Relaxed structures: I4/mmm La2BiO2(101) on P63/mmc MoTe2(0001)

3 cells of La2BiO2(101) on 8 of MoTe2(0001), with [13-1] along [5-4-10]; the film is strained by +0.9% and −3.5% in the plane and +1.4% along its normal. The learned potential PET-MAD placed the film on the substrate, for up to three pairs of terminations. DFT then relaxed up to 6 Å on each side of the interface, with the rest of the substrate held and the rest of the film rigid, and the same atoms of each slab alone.

The interface (9 Bi, 18 La, 32 Mo, 18 O and 64 Te atoms), relaxed in r2SCAN+rVV10:
141
Lattice="-1.7729 9.2123 0 -8.8645 -3.0708 0 0 0 51.2" pbc="T T F"
Te -7.097 -2.047 6.808
Te -8.87 1.024 6.808
Te -5.324 1.024 6.808
Te -1.778 1.024 6.808
Te -7.097 4.094 6.808
Te -3.551 4.094 6.808
Te -5.324 7.165 6.808
Te -1.778 7.165 6.808
Mo -8.871 -1.023 8.598
Mo -5.326 -1.023 8.598
Mo -7.099 2.048 8.598
Mo -3.553 2.048 8.598
Mo -8.871 5.119 8.598
Mo -5.326 5.119 8.598
Mo -1.78 5.119 8.598
Mo -3.553 8.19 8.598
Te -7.098 -2.047 10.392
Te -8.87 1.024 10.392
Te -5.325 1.024 10.392
Te -1.779 1.024 10.392
Te -7.098 4.094 10.392
Te -3.552 4.094 10.392
Te -5.325 7.165 10.392
Te -1.779 7.165 10.392
Te -8.865 -1.024 13.87
Te -5.319 -1.024 13.87
Te -7.092 2.047 13.87
Te -3.546 2.047 13.87
Te -8.865 5.118 13.87
Te -5.319 5.118 13.87
Te -1.773 5.118 13.87
Te -3.546 8.189 13.87
Mo -7.092 -2.047 15.665
Mo -8.865 1.024 15.665
Mo -5.319 1.024 15.665
Mo -1.773 1.024 15.665
Mo -7.092 4.094 15.665
Mo -3.546 4.094 15.665
Mo -5.319 7.165 15.665
Mo -1.773 7.165 15.665
Te -8.865 -1.024 17.46
Te -5.319 -1.024 17.46
Te -7.092 2.047 17.46
Te -3.546 2.047 17.46
Te -8.865 5.118 17.46
Te -5.319 5.118 17.46
Te -1.773 5.118 17.46
Te -3.546 8.189 17.46
Te -7.092 -2.047 20.989
Te -8.865 1.024 20.989
Te -5.319 1.024 20.989
Te -1.773 1.024 20.989
Te -7.092 4.094 20.989
Te -3.546 4.094 20.989
Te -5.319 7.165 20.989
Te -1.773 7.165 20.989
Mo -8.865 -1.024 22.785
Mo -5.319 -1.024 22.785
Mo -7.092 2.047 22.785
Mo -3.546 2.047 22.785
Mo -8.865 5.118 22.785
Mo -5.319 5.118 22.785
Mo -1.773 5.118 22.785
Mo -3.546 8.189 22.785
Te -7.092 -2.047 24.58
Te -8.865 1.024 24.58
Te -5.319 1.024 24.58
Te -1.773 1.024 24.58
Te -7.092 4.094 24.58
Te -3.546 4.094 24.58
Te -5.319 7.165 24.58
Te -1.773 7.165 24.58
Te -7.088 2.014 28.021
Te -5.3 5.12 28.043
Te -5.299 -1.052 28.059
Te -8.858 -1.047 28.076
Te -3.546 2.025 28.091
Te -8.84 5.073 28.094
Te -1.762 5.11 28.065
Te -3.527 8.172 28.052
Mo -7.011 4.018 29.848
Mo -3.555 4.12 29.85
Mo -7.065 -2.061 29.858
Mo -8.835 1.027 29.854
Mo -5.383 0.996 29.854
Mo -1.754 0.965 29.873
Mo -1.806 7.148 29.881
Mo -5.278 7.162 29.862
Te -8.846 -1.033 31.597
Te -3.578 2.032 31.581
Te -8.8 5.061 31.586
Te -5.301 5.134 31.644
Te -5.298 -1.055 31.666
Te -7.096 2.009 31.681
Te -1.762 5.091 31.669
Te -3.538 8.171 31.7
O -6.082 3.638 34.546
O -2.464 1.629 34.601
O -9.628 5.764 34.607
La -3.79 3.51 34.772
La -7.336 5.56 34.799
La -9.072 -1.548 34.953
La -3.371 0.121 36.149
La -6.929 2.163 36.141
La -1.618 7.294 36.155
O -4.596 2.104 36.382
O -8.149 4.154 36.392
O -1.059 0.053 36.466
Bi -4.706 5.974 37.193
Bi -6.467 -1.167 37.26
Bi -1.205 3.98 37.258
O -3.061 0.684 38.376
O -6.606 2.725 38.361
O -10.143 4.78 38.379
La -0.714 0.648 38.749
La -4.265 2.685 38.706
La -7.811 4.733 38.712
La -3.935 -0.833 40.018
La -7.481 1.214 40.018
La -2.163 6.332 40.018
O -5.141 1.163 40.27
O -8.687 3.21 40.27
O -3.368 8.328 40.27
Bi -7.013 -2.075 41.491
Bi -1.694 3.042 41.491
Bi -5.24 5.09 41.491
O -3.627 -0.304 42.28
O -7.173 1.743 42.28
O -1.854 6.861 42.28
La -1.266 -0.303 42.579
La -4.812 1.744 42.579
La -8.358 3.791 42.579
La -4.266 -1.406 44.22
La -7.812 0.641 44.22
La -2.493 5.759 44.22
O -5.547 0.469 44.353
Bi -2.081 2.386 44.426
O -9.093 2.516 44.353
Bi -5.627 4.433 44.426
Bi -9.173 6.48 44.426
O -3.774 7.634 44.353

The strained slab of I4/mmm La2BiO2(101) alone (9 Bi, 18 La and 18 O atoms), relaxed in r2SCAN+rVV10:
45
Lattice="-1.7729 9.2123 0 -8.8645 -3.0708 0 0 0 23.04" pbc="T T F"
O -2.486 1.636 6.545
O -6.031 3.687 6.546
O -9.579 5.733 6.544
La -9.076 -1.589 6.946
La -3.756 3.53 6.946
La -7.303 5.579 6.946
La -3.347 0.148 8.248
La -6.892 2.196 8.247
La -1.574 7.313 8.248
O -1.01 0.099 8.489
O -4.558 2.144 8.488
O -8.104 4.19 8.487
Bi -6.448 -1.146 9.209
Bi -1.142 3.979 9.209
Bi -4.682 6.023 9.213
O -3.026 0.701 10.444
O -6.575 2.745 10.442
O -10.119 4.796 10.443
La -0.688 0.658 10.864
La -4.234 2.707 10.862
La -7.779 4.753 10.862
La -3.927 -0.851 12.079
La -7.473 1.196 12.079
La -2.154 6.314 12.079
O -5.133 1.145 12.332
O -8.679 3.192 12.332
O -3.36 8.31 12.332
Bi -7.004 -2.094 13.553
Bi -1.685 3.024 13.553
Bi -5.231 5.071 13.553
O -3.618 -0.322 14.342
O -7.164 1.725 14.342
O -1.846 6.843 14.342
La -1.258 -0.322 14.641
La -4.804 1.725 14.641
La -8.35 3.773 14.641
La -4.258 -1.424 16.282
La -7.803 0.623 16.282
La -2.485 5.741 16.282
O -5.539 0.451 16.415
O -9.085 2.498 16.415
O -3.766 7.616 16.415
Bi -2.072 2.367 16.488
Bi -5.618 4.415 16.488
Bi -9.164 6.462 16.488

The interface (9 Bi, 18 La, 32 Mo, 18 O and 64 Te atoms), relaxed in r2SCAN+rVV10:
141
Lattice="-1.7729 9.2123 0 -8.8645 -3.0708 0 0 0 51.2" pbc="T T F"
Te -7.097 -2.047 6.513
Te -8.87 1.024 6.513
Te -5.324 1.024 6.513
Te -1.778 1.024 6.513
Te -7.097 4.094 6.513
Te -3.551 4.094 6.513
Te -5.324 7.165 6.513
Te -1.778 7.165 6.513
Mo -8.871 -1.023 8.303
Mo -5.326 -1.023 8.303
Mo -7.099 2.048 8.303
Mo -3.553 2.048 8.303
Mo -8.871 5.119 8.303
Mo -5.326 5.119 8.303
Mo -1.78 5.119 8.303
Mo -3.553 8.19 8.303
Te -7.098 -2.047 10.096
Te -8.87 1.024 10.096
Te -5.325 1.024 10.096
Te -1.779 1.024 10.096
Te -7.098 4.094 10.096
Te -3.552 4.094 10.096
Te -5.325 7.165 10.096
Te -1.779 7.165 10.096
Te -8.865 -1.024 13.574
Te -5.319 -1.024 13.574
Te -7.092 2.047 13.574
Te -3.546 2.047 13.574
Te -8.865 5.118 13.574
Te -5.319 5.118 13.574
Te -1.773 5.118 13.574
Te -3.546 8.189 13.574
Mo -7.092 -2.047 15.37
Mo -8.865 1.024 15.37
Mo -5.319 1.024 15.37
Mo -1.773 1.024 15.37
Mo -7.092 4.094 15.37
Mo -3.546 4.094 15.37
Mo -5.319 7.165 15.37
Mo -1.773 7.165 15.37
Te -8.865 -1.024 17.165
Te -5.319 -1.024 17.165
Te -7.092 2.047 17.165
Te -3.546 2.047 17.165
Te -8.865 5.118 17.165
Te -5.319 5.118 17.165
Te -1.773 5.118 17.165
Te -3.546 8.189 17.165
Te -7.092 -2.047 20.694
Te -8.865 1.024 20.694
Te -5.319 1.024 20.694
Te -1.773 1.024 20.694
Te -7.092 4.094 20.694
Te -3.546 4.094 20.694
Te -5.319 7.165 20.694
Te -1.773 7.165 20.694
Mo -8.865 -1.024 22.489
Mo -5.319 -1.024 22.489
Mo -7.092 2.047 22.489
Mo -3.546 2.047 22.489
Mo -8.865 5.118 22.489
Mo -5.319 5.118 22.489
Mo -1.773 5.118 22.489
Mo -3.546 8.189 22.489
Te -7.092 -2.047 24.285
Te -8.865 1.024 24.285
Te -5.319 1.024 24.285
Te -1.773 1.024 24.285
Te -7.092 4.094 24.285
Te -3.546 4.094 24.285
Te -5.319 7.165 24.285
Te -1.773 7.165 24.285
Te -8.858 -1.018 27.768
Te -5.326 -1.034 27.771
Te -7.098 2.042 27.788
Te -3.542 2.048 27.775
Te -8.864 5.11 27.782
Te -5.327 5.1 27.757
Te -1.771 5.11 27.78
Te -3.545 8.179 27.759
Mo -5.318 7.137 29.547
Mo -7.11 -2.05 29.573
Mo -8.868 1.016 29.588
Mo -5.319 1.017 29.567
Mo -1.753 1.018 29.556
Mo -7.082 4.093 29.582
Mo -3.562 4.109 29.569
Mo -1.786 7.158 29.565
Te -5.31 -1.044 31.332
Te -3.526 2.043 31.32
Te -3.563 8.186 31.337
Te -8.868 -1.032 31.374
Te -7.082 2.04 31.365
Te -8.871 5.11 31.352
Te -5.323 5.115 31.38
Te -1.787 5.118 31.369
La -3.738 -0.935 34.503
Bi -7.477 4.949 34.695
O -3.975 6.613 34.706
O -5.928 -0.381 34.777
Bi -0.786 0.881 34.794
O -9.213 1.774 34.833
Bi -3.586 2.487 34.768
La -1.717 6.641 34.779
La -6.962 1.619 34.969
La -6.578 -1.634 36.567
La -1.091 3.63 36.646
La -4.689 5.474 36.551
O -5.919 7.548 36.745
O -2.318 5.643 36.843
O -7.62 0.486 36.92
Bi -0.815 0.221 37.826
Bi -4.206 2.199 37.811
Bi -7.796 4.262 37.774
O -6.156 -1.029 38.869
O -9.656 1.099 38.95
O -4.367 6.13 38.856
La -3.818 -1.084 39
La -2.026 6.165 39.118
La -7.301 1.025 39.152
La -1.697 2.594 40.392
La -5.243 4.641 40.392
La -8.789 6.688 40.392
O -8.213 -0.509 40.794
O -2.894 4.609 40.794
O -6.44 6.656 40.794
Bi -4.816 1.279 42.088
Bi -8.361 3.326 42.088
Bi -3.043 8.444 42.088
O -6.696 -1.972 42.748
O -1.378 3.146 42.748
O -4.923 5.194 42.748
La -7.908 0.025 43.001
La -2.589 5.143 43.001
La -6.135 7.19 43.001
La -2.174 1.772 44.287
La -5.72 3.819 44.287
La -9.265 5.866 44.287
O -8.76 -1.455 44.701
O -3.441 3.663 44.701
O -6.987 5.71 44.701

The strained slab of I4/mmm La2BiO2(101) alone (9 Bi, 18 La and 18 O atoms), relaxed in r2SCAN+rVV10:
45
Lattice="-1.7729 9.2123 0 -8.8645 -3.0708 0 0 0 24" pbc="T T F"
Bi -8.854 -2.538 7.037
Bi -3.854 2.957 7.009
Bi -7.889 5.093 7.038
La -1.913 6.322 7.032
O -9.226 1.585 7.13
O -4.132 6.831 7.13
O -5.66 -0.167 7.258
La -3.405 -0.382 7.402
La -6.971 1.68 7.403
La -1.135 3.423 8.92
La -4.812 5.545 8.919
La -6.417 -1.478 9.015
O -2.378 5.516 9.143
O -7.646 0.518 9.288
O -5.846 7.666 9.287
Bi -0.663 0.124 10.088
Bi -4.272 2.234 10.067
Bi -7.906 4.306 10.088
O -0.835 4.082 11.223
O -4.393 6.135 11.222
O -6.111 -0.948 11.318
La -2.047 6.09 11.395
La -3.756 -1.017 11.528
La -7.347 1.057 11.528
La -1.712 2.581 12.738
La -5.258 4.628 12.738
La -8.803 6.675 12.738
O -8.228 -0.522 13.14
O -2.909 4.596 13.14
O -6.455 6.643 13.14
Bi -4.83 1.266 14.434
Bi -8.376 3.313 14.434
Bi -3.057 8.431 14.434
O -6.711 -1.985 15.094
O -1.392 3.133 15.094
O -4.938 5.18 15.094
La -7.923 0.012 15.347
La -2.604 5.13 15.347
La -6.15 7.177 15.347
La -2.188 1.759 16.633
La -5.734 3.806 16.633
La -9.28 5.853 16.633
O -8.774 -1.468 17.048
O -3.456 3.65 17.048
O -7.001 5.697 17.048
